Relaxed structures from a DFT study of Ta(NMe2)5 adsorbed on amorphous SiO2 with 4.1 Si-CH3 per nm²

They can include metastable forms and reference structures, such as a clean host or a free molecule. Learned potentials proposed many of the starting structures, and made any amorphous part.

A slab (C16H54N5O54Si29Ta), relaxed in r2SCAN+rVV10 with the first 34 atoms held:
159
Lattice="12.0481 0 0 -0.1842 12.0409 0 0 0 35" pbc="T T F"
H 6.495 8.504 5
H 1.397 2.37 5.221
H 5.891 4.253 5.189
H 11.44 11.547 5.236
O 0.269 11.591 5.618
O 0.771 2.226 5.933
O 8.161 3.645 6.092
H 10.633 4.226 6.212
Si 6.606 3.958 6.436
Si 6.571 8.685 6.449
Si 0.771 0.764 6.654
O 7.192 10.182 6.744
H 2.94 4.14 6.884
Si 9.444 3.98 7.027
O 5.941 2.668 7.147
O 7.549 7.546 7.092
O 5.076 8.57 7.086
O 2.237 0.405 7.21
O 6.488 5.182 7.481
O 9.145 0.083 7.704
O 11.695 0.874 7.784
O 9.067 5.368 7.81
O 3.884 10.753 7.875
O 9.703 2.679 7.951
Si 7.654 6.183 7.968
Si 7.948 10.878 8
Si 3.326 0.06 8.346
Si 10.2 1.178 8.301
Si 4.285 9.267 8.312
O 8.806 9.659 8.647
O 2.967 8.441 8.835
O 6.863 11.426 9.101
O 5.329 9.28 9.562
O 2.308 11.819 9.685
Si 2.991 4.3 8.335
O 2.971 5.894 8.491
O 4.469 1.165 8.66
Si 5.356 2.52 8.666
O 4.363 3.745 8.985
O 1.774 3.605 9.156
O 7.327 6.454 9.527
Si 2.841 7.033 9.598
O 6.519 2.634 9.807
O 10.347 1.095 9.902
Si 9.227 9.483 10.202
O 1.415 6.827 10.349
O 10.715 10.027 10.431
O 11.717 3.278 10.607
O 4.142 7.032 10.584
Si 1.29 3.333 10.681
O 9.041 7.973 10.712
Si 7.11 11.459 10.71
O 9.025 3.142 10.839
Si 10.45 2.332 10.947
Si 4.979 8.399 10.916
O 7.936 0.845 11.036
Si 7.575 2.408 11.019
Si 7.699 7.093 10.96
Si 2.031 0.314 11.134
O 8.21 10.358 11.091
O 1.975 1.947 11.213
O 0.353 11.831 11.366
O 6.421 7.965 11.512
O 1.704 4.596 11.651
Si 11.468 10.582 11.747
Si 1.201 6.148 11.816
O 3.975 9.258 11.849
O 5.894 11.243 11.753
O 8.052 6.004 12.078
O 0.333 9.329 12.208
O 2.809 11.672 12.251
O 10.752 1.759 12.419
O 7.032 2.707 12.525
O 11.772 6.148 12.496
O 1.991 7.201 12.793
O 10.412 11.169 12.844
Si 3.392 10.313 12.936
H 8.818 3.536 13.269
H 10.361 4.299 13.251
Si 1.189 8.536 13.334
Si 5.997 11.206 13.415
Si 10.301 0.621 13.485
Si 8.578 5.913 13.629
H 3.833 4.661 13.748
H 7.099 9.094 13.659
H 8.319 10.351 13.719
O 8.731 0.926 13.773
C 9.411 4.273 13.784
Si 7.35 1.802 13.884
O 9.764 7.015 13.944
O 2.276 9.589 13.867
O 6.191 0.684 13.957
H 4.646 3.109 13.97
H 1.611 3.471 13.953
Si 11.339 6.641 14.03
C 7.314 10.093 14.039
O 4.572 10.66 13.953
H 2.533 1.972 14.089
H 6.25 5.822 14.446
O 0.115 8.01 14.415
C 4.198 3.956 14.512
C 2.117 2.81 14.67
H 9.591 3.958 14.809
C 7.173 6.305 14.763
H 7.001 7.382 14.759
H 0.252 0.517 14.899
H 11.761 4.382 15.021
C 11.24 0.726 15.058
H 4.981 4.455 15.083
H 2.897 5.99 15.129
H 7.276 10.064 15.13
H 7.269 3.827 15.334
C 11.809 5.42 15.337
H 1.371 2.415 15.359
N 3.155 3.499 15.4
H 11.15 1.707 15.529
C 7.272 2.75 15.459
H 0.783 5.625 15.66
H 7.388 6.017 15.794
H 4.07 7.128 15.812
H 10.676 12.019 15.759
H 2.86 0.207 15.946
H 6.357 2.479 15.992
C 3.149 6.559 16.019
H 8.123 2.483 16.089
H 4.312 1.193 16.172
H 11.159 5.543 16.208
H 2.358 7.308 16.186
C 3.486 0.71 16.698
N 3.303 5.694 17.169
H 3.722 11.957 17.334
H 1.038 0.404 17.352
Ta 3.238 3.651 17.411
N 2.72 1.666 17.485
H 5.798 5.336 17.516
H 7.058 4.122 17.821
H 0.747 5.393 18.039
C 1.6 0.986 18.097
N 5.083 3.46 18.143
C 6.09 4.511 18.162
H 4.382 7.167 18.236
C 3.497 6.524 18.348
H 6.486 1.922 18.493
H 2.638 7.191 18.512
H 0.918 1.699 18.555
H 1.927 0.27 18.868
H 4.809 1.523 18.919
C 5.551 2.318 18.914
N 1.946 3.932 18.935
C 0.778 4.78 18.94
H 11.893 4.197 18.992
H 6.237 4.899 19.18
H 3.631 5.914 19.243
H 0.782 5.453 19.811
H 5.762 2.607 19.953
H 2.968 2.583 20.184
C 2.123 3.273 20.212
H 1.235 2.696 20.512
H 2.31 4.011 21.007

A slab (C16H54N5O54Si29Ta), relaxed in r2SCAN+rVV10 with the first 34 atoms held:
159
Lattice="12.0481 0 0 -0.1842 12.0409 0 0 0 35" pbc="T T F"
H 6.495 8.504 5
H 1.397 2.37 5.221
H 5.891 4.253 5.189
H 11.44 11.547 5.236
O 0.269 11.591 5.618
O 0.771 2.226 5.933
O 8.161 3.645 6.092
H 10.633 4.226 6.212
Si 6.606 3.958 6.436
Si 6.571 8.685 6.449
Si 0.771 0.764 6.654
O 7.192 10.182 6.744
H 2.94 4.14 6.884
Si 9.444 3.98 7.027
O 5.941 2.668 7.147
O 7.549 7.546 7.092
O 5.076 8.57 7.086
O 2.237 0.405 7.21
O 6.488 5.182 7.481
O 9.145 0.083 7.704
O 11.695 0.874 7.784
O 9.067 5.368 7.81
O 3.884 10.753 7.875
O 9.703 2.679 7.951
Si 7.654 6.183 7.968
Si 7.948 10.878 8
Si 3.326 0.06 8.346
Si 10.2 1.178 8.301
Si 4.285 9.267 8.312
O 8.806 9.659 8.647
O 2.967 8.441 8.835
O 6.863 11.426 9.101
O 5.329 9.28 9.562
O 2.308 11.819 9.685
Si 2.994 4.305 8.336
O 2.977 5.899 8.482
O 4.467 1.167 8.66
Si 5.355 2.521 8.665
O 4.366 3.749 8.983
O 1.782 3.624 9.176
O 7.335 6.453 9.529
Si 2.847 7.031 9.598
O 6.516 2.631 9.806
O 10.335 1.091 9.902
Si 9.231 9.487 10.202
O 1.425 6.816 10.354
O 10.714 10.041 10.436
O 11.715 3.272 10.589
O 4.152 7.026 10.577
Si 1.286 3.337 10.694
O 9.047 7.977 10.714
Si 7.109 11.455 10.709
O 9.019 3.144 10.828
Si 10.443 2.337 10.937
Si 4.985 8.395 10.914
Si 7.569 2.413 11.021
Si 7.71 7.09 10.964
Si 2.032 0.317 11.134
O 7.915 0.845 11.058
O 8.217 10.365 11.091
O 1.98 1.951 11.222
O 0.347 11.851 11.365
O 6.428 7.961 11.512
O 1.668 4.591 11.69
O 5.889 11.203 11.736
Si 1.181 6.152 11.822
O 3.97 9.24 11.848
Si 11.463 10.604 11.752
O 8.07 6 12.08
O 0.336 9.354 12.205
O 2.807 11.659 12.244
O 10.742 1.776 12.411
O 7.038 2.732 12.526
O 11.736 6.187 12.472
O 1.965 7.202 12.809
Si 3.393 10.302 12.93
O 10.414 11.193 12.857
H 8.86 3.494 13.314
H 10.374 4.303 13.299
Si 1.172 8.549 13.334
Si 6.006 11.186 13.397
Si 10.306 0.65 13.495
Si 8.559 5.886 13.642
H 7.136 9.086 13.685
H 8.332 10.366 13.73
O 8.741 0.957 13.806
C 9.418 4.262 13.821
O 6.203 0.675 13.895
Si 7.343 1.812 13.88
O 2.276 9.587 13.869
O 4.58 10.648 13.943
Si 11.327 6.653 14.023
O 9.74 6.984 13.996
C 7.329 10.097 14.045
H 3.874 1.584 14.066
H 6.235 5.642 14.437
O 0.079 8.038 14.405
H 2.178 1.9 14.465
H 6.823 7.288 14.635
C 7.103 6.237 14.728
H 0.299 0.608 14.827
H 4.476 3.784 14.831
C 3.131 1.524 14.868
H 9.596 3.972 14.855
H 11.977 4.4 14.902
C 11.293 0.806 15.031
H 3.012 0.474 15.134
H 7.283 10.089 15.138
H 7.122 3.835 15.315
H 2.8 4.133 15.264
C 11.914 5.42 15.278
C 7.178 2.76 15.447
H 11.214 1.805 15.467
C 3.738 3.698 15.641
H 0.863 5.725 15.604
H 10.961 0.082 15.778
H 7.319 6.05 15.782
H 6.261 2.426 15.939
N 3.548 2.309 16.019
H 8.011 2.541 16.118
H 11.274 5.417 16.163
H 5.275 11.976 16.305
H 1.694 10.661 16.369
H 4.079 4.296 16.486
H 1.218 0.201 16.837
H 7.073 0.323 16.931
C 1.544 11.356 17.208
C 5.88 12.022 17.212
H 1.657 3.825 17.517
H 5.989 10.995 17.594
H 3.614 9.758 17.698
H 0.08 3.053 17.762
N 2.819 11.713 17.807
Ta 3.592 1.62 17.88
H 5.98 3.429 17.921
H 0.877 10.857 17.927
N 5.469 0.87 18.189
C 1.061 3.248 18.225
C 3.39 10.541 18.438
N 1.717 2.004 18.57
H 5.317 4.936 18.586
C 5.465 3.863 18.777
N 4.186 3.211 19.007
H 4.306 10.79 18.968
H 11.978 1.044 19.15
H 0.879 3.885 19.105
H 7.278 1.243 19.215
H 2.685 10.102 19.16
C 6.254 0.881 19.401
C 0.938 1.266 19.534
H 6.131 3.783 19.648
H 1.426 0.324 19.784
H 6.17 11.912 19.832
H 3.408 4.836 20.11
H 5.796 1.522 20.155
C 3.589 3.755 20.209
H 2.644 3.264 20.429
H 0.798 1.834 20.468
H 4.253 3.626 21.077

A slab (C16H54N5O54Si29Ta), relaxed in r2SCAN+rVV10 with the first 34 atoms held:
159
Lattice="12.0481 0 0 -0.1842 12.0409 0 0 0 35" pbc="T T F"
H 6.495 8.504 5
H 1.397 2.37 5.221
H 5.891 4.253 5.189
H 11.44 11.547 5.236
O 0.269 11.591 5.618
O 0.771 2.226 5.933
O 8.161 3.645 6.092
H 10.633 4.226 6.212
Si 6.606 3.958 6.436
Si 6.571 8.685 6.449
Si 0.771 0.764 6.654
O 7.192 10.182 6.744
H 2.94 4.14 6.884
Si 9.444 3.98 7.027
O 5.941 2.668 7.147
O 7.549 7.546 7.092
O 5.076 8.57 7.086
O 2.237 0.405 7.21
O 6.488 5.182 7.481
O 9.145 0.083 7.704
O 11.695 0.874 7.784
O 9.067 5.368 7.81
O 3.884 10.753 7.875
O 9.703 2.679 7.951
Si 7.654 6.183 7.968
Si 7.948 10.878 8
Si 3.326 0.06 8.346
Si 10.2 1.178 8.301
Si 4.285 9.267 8.312
O 8.806 9.659 8.647
O 2.967 8.441 8.835
O 6.863 11.426 9.101
O 5.329 9.28 9.562
O 2.308 11.819 9.685
Si 2.989 4.301 8.335
O 2.966 5.894 8.494
O 4.469 1.166 8.66
Si 5.355 2.521 8.666
O 4.362 3.746 8.985
O 1.772 3.605 9.157
O 7.326 6.455 9.526
Si 2.839 7.034 9.601
O 6.518 2.636 9.807
O 10.346 1.093 9.903
Si 9.228 9.482 10.201
O 1.413 6.832 10.356
O 10.718 10.024 10.427
O 11.717 3.275 10.61
O 4.141 7.031 10.585
Si 1.289 3.333 10.682
O 9.04 7.972 10.713
Si 7.111 11.457 10.71
O 9.027 3.139 10.842
Si 4.978 8.4 10.916
O 7.932 0.844 11.036
Si 10.45 2.328 10.951
Si 7.574 2.408 11.019
Si 7.698 7.092 10.961
Si 2.033 0.315 11.134
O 8.214 10.36 11.091
O 1.978 1.948 11.213
O 0.353 11.833 11.363
O 6.42 7.966 11.512
O 1.7 4.598 11.651
Si 11.472 10.581 11.74
Si 1.197 6.149 11.821
O 3.971 9.258 11.847
O 5.896 11.234 11.752
O 8.047 5.999 12.076
O 0.343 9.33 12.196
O 2.81 11.673 12.252
O 10.754 1.752 12.422
O 7.032 2.707 12.526
O 11.769 6.148 12.503
O 1.987 7.199 12.802
O 10.416 11.161 12.84
Si 3.391 10.312 12.936
H 8.831 3.53 13.265
H 10.371 4.3 13.262
Si 1.188 8.54 13.332
Si 6 11.198 13.414
Si 10.3 0.611 13.484
Si 8.571 5.905 13.627
H 3.819 4.559 13.691
H 7.099 9.085 13.671
H 8.321 10.34 13.717
O 8.729 0.916 13.763
C 9.414 4.27 13.785
Si 7.351 1.795 13.88
H 4.547 2.961 13.882
H 1.535 3.518 13.941
O 9.749 7.017 13.94
O 2.275 9.591 13.868
O 6.192 0.677 13.952
Si 11.327 6.654 14.032
C 7.316 10.087 14.041
O 4.575 10.653 13.952
H 2.34 1.949 14.058
C 4.161 3.828 14.44
O 0.101 8.026 14.407
H 6.251 5.749 14.459
C 2.007 2.819 14.645
H 6.941 7.343 14.73
H 9.585 3.957 14.812
C 7.158 6.274 14.758
H 0.236 0.503 14.924
H 4.985 4.276 14.995
C 11.22 0.702 15.069
H 11.697 4.413 15.099
H 2.958 5.903 15.139
H 7.282 10.066 15.134
N 3.112 3.425 15.348
H 7.282 3.812 15.346
H 1.25 2.483 15.353
C 11.792 5.461 15.365
C 7.281 2.733 15.46
H 11.114 1.673 15.556
H 0.781 5.641 15.655
H 10.65 11.979 15.75
H 2.82 0.09 15.786
H 7.387 6.019 15.796
H 4.127 6.998 15.897
H 4.256 1.112 15.954
H 6.368 2.459 15.993
H 8.134 2.458 16.085
C 3.184 6.449 16.051
H 11.171 5.65 16.245
H 2.406 7.215 16.198
C 3.477 0.592 16.513
H 3.772 11.834 17.098
N 3.267 5.557 17.189
H 1.098 0.176 17.306
N 2.732 1.504 17.368
Ta 3.215 3.503 17.359
H 5.753 5.222 17.547
H 7.03 4.026 17.849
C 1.674 0.771 18.029
H 0.661 5.119 18.012
N 5.063 3.307 18.08
C 6.042 4.379 18.172
H 4.309 7 18.334
H 6.501 1.79 18.382
C 3.415 6.361 18.393
H 0.988 1.45 18.532
H 2.555 7.033 18.532
H 2.068 0.06 18.773
H 4.826 1.326 18.752
C 5.547 2.139 18.802
N 1.932 3.717 18.896
C 0.733 4.517 18.918
H 11.872 3.898 18.993
H 6.147 4.731 19.208
H 3.505 5.732 19.279
H 0.728 5.199 19.781
H 5.729 2.381 19.859
H 3.029 2.402 20.118
C 2.161 3.062 20.167
H 1.301 2.453 20.483
H 2.339 3.804 20.96

A slab (C16H54N5O54Si29Ta), relaxed in r2SCAN+rVV10 with the first 34 atoms held:
159
Lattice="12.0481 0 0 -0.1842 12.0409 0 0 0 35" pbc="T T F"
H 6.495 8.504 5
H 1.397 2.37 5.221
H 5.891 4.253 5.189
H 11.44 11.547 5.236
O 0.269 11.591 5.618
O 0.771 2.226 5.933
O 8.161 3.645 6.092
H 10.633 4.226 6.212
Si 6.606 3.958 6.436
Si 6.571 8.685 6.449
Si 0.771 0.764 6.654
O 7.192 10.182 6.744
H 2.94 4.14 6.884
Si 9.444 3.98 7.027
O 5.941 2.668 7.147
O 7.549 7.546 7.092
O 5.076 8.57 7.086
O 2.237 0.405 7.21
O 6.488 5.182 7.481
O 9.145 0.083 7.704
O 11.695 0.874 7.784
O 9.067 5.368 7.81
O 3.884 10.753 7.875
O 9.703 2.679 7.951
Si 7.654 6.183 7.968
Si 7.948 10.878 8
Si 3.326 0.06 8.346
Si 10.2 1.178 8.301
Si 4.285 9.267 8.312
O 8.806 9.659 8.647
O 2.967 8.441 8.835
O 6.863 11.426 9.101
O 5.329 9.28 9.562
O 2.308 11.819 9.685
Si 2.994 4.306 8.336
O 2.979 5.9 8.481
O 4.467 1.167 8.66
Si 5.355 2.521 8.664
O 4.366 3.748 8.983
O 1.781 3.628 9.177
O 7.333 6.454 9.528
Si 2.848 7.031 9.597
O 6.518 2.631 9.803
O 10.334 1.091 9.903
Si 9.229 9.487 10.203
O 1.424 6.816 10.352
O 10.712 10.042 10.437
O 11.715 3.272 10.589
O 4.151 7.026 10.578
Si 1.285 3.338 10.695
O 9.045 7.976 10.715
Si 7.108 11.456 10.709
O 9.019 3.145 10.828
Si 10.443 2.337 10.938
Si 4.984 8.395 10.914
Si 7.569 2.413 11.019
Si 7.707 7.09 10.963
Si 2.03 0.318 11.132
O 7.916 0.845 11.057
O 8.215 10.364 11.092
O 1.982 1.953 11.221
O 0.342 11.858 11.359
O 6.427 7.962 11.512
O 1.664 4.593 11.692
Si 11.461 10.61 11.749
O 5.887 11.206 11.736
Si 1.176 6.154 11.82
O 3.968 9.24 11.848
O 8.065 5.998 12.077
O 0.341 9.364 12.2
O 2.801 11.656 12.243
O 10.74 1.779 12.413
O 7.031 2.732 12.521
O 11.729 6.194 12.464
O 1.958 7.204 12.809
Si 3.39 10.301 12.931
O 10.412 11.197 12.856
H 8.852 3.497 13.313
H 10.367 4.304 13.301
Si 1.169 8.553 13.333
Si 6.004 11.188 13.397
Si 10.3 0.653 13.495
Si 8.551 5.887 13.641
H 7.136 9.088 13.687
H 8.33 10.37 13.73
O 8.735 0.963 13.804
C 9.41 4.264 13.822
O 6.198 0.676 13.898
Si 7.336 1.816 13.877
O 2.275 9.586 13.872
O 4.577 10.648 13.942
Si 11.319 6.659 14.014
O 9.731 6.988 13.99
C 7.327 10.1 14.046
H 3.856 1.508 14.058
H 2.145 1.824 14.385
H 6.226 5.647 14.434
O 0.068 8.046 14.396
H 6.815 7.292 14.631
H 4.423 3.762 14.705
C 7.094 6.241 14.725
H 0.282 0.586 14.845
C 3.091 1.489 14.84
H 9.587 3.972 14.856
H 11.961 4.406 14.902
C 11.279 0.803 15.039
H 2.722 4.104 15.03
H 7.282 10.094 15.138
H 2.977 0.456 15.17
H 7.122 3.848 15.295
C 11.91 5.43 15.269
C 7.156 2.774 15.435
H 11.211 1.804 15.47
C 3.647 3.717 15.483
H 0.864 5.73 15.582
H 10.928 0.087 15.785
H 7.309 6.055 15.779
N 3.462 2.354 15.948
H 6.224 2.459 15.91
H 7.97 2.545 16.127
H 11.28 5.439 16.162
H 3.934 4.379 16.299
H 5.193 12.034 16.356
H 1.653 10.719 16.528
H 1.174 0.288 16.88
H 6.998 0.393 16.954
C 5.984 0.089 17.258
C 1.497 11.47 17.317
H 1.565 3.944 17.39
H -0.002 3.184 17.713
H 5.886 3.612 17.732
H 5.893 11.13 17.708
Ta 3.525 1.779 17.846
N 2.766 11.868 17.901
H 3.551 9.907 17.959
C 0.988 3.407 18.143
H 0.822 11.023 18.063
N 5.409 1.053 18.175
H 5.219 5.147 18.324
N 1.656 2.187 18.542
C 5.385 4.088 18.573
C 3.329 10.751 18.628
N 4.119 3.437 18.868
H 0.822 4.093 18.989
H 7.236 1.502 19.136
H 4.245 11.04 19.139
H 11.932 1.248 19.197
C 6.217 1.153 19.368
H 6.071 4.066 19.432
H 2.62 10.378 19.384
C 0.896 1.497 19.555
H 1.393 0.572 19.848
H 6.329 0.177 19.869
H 3.347 5.112 19.897
H 5.772 1.845 20.083
C 3.542 4.041 20.051
H 2.609 3.553 20.319
H 0.765 2.113 20.459
H 4.229 3.967 20.909
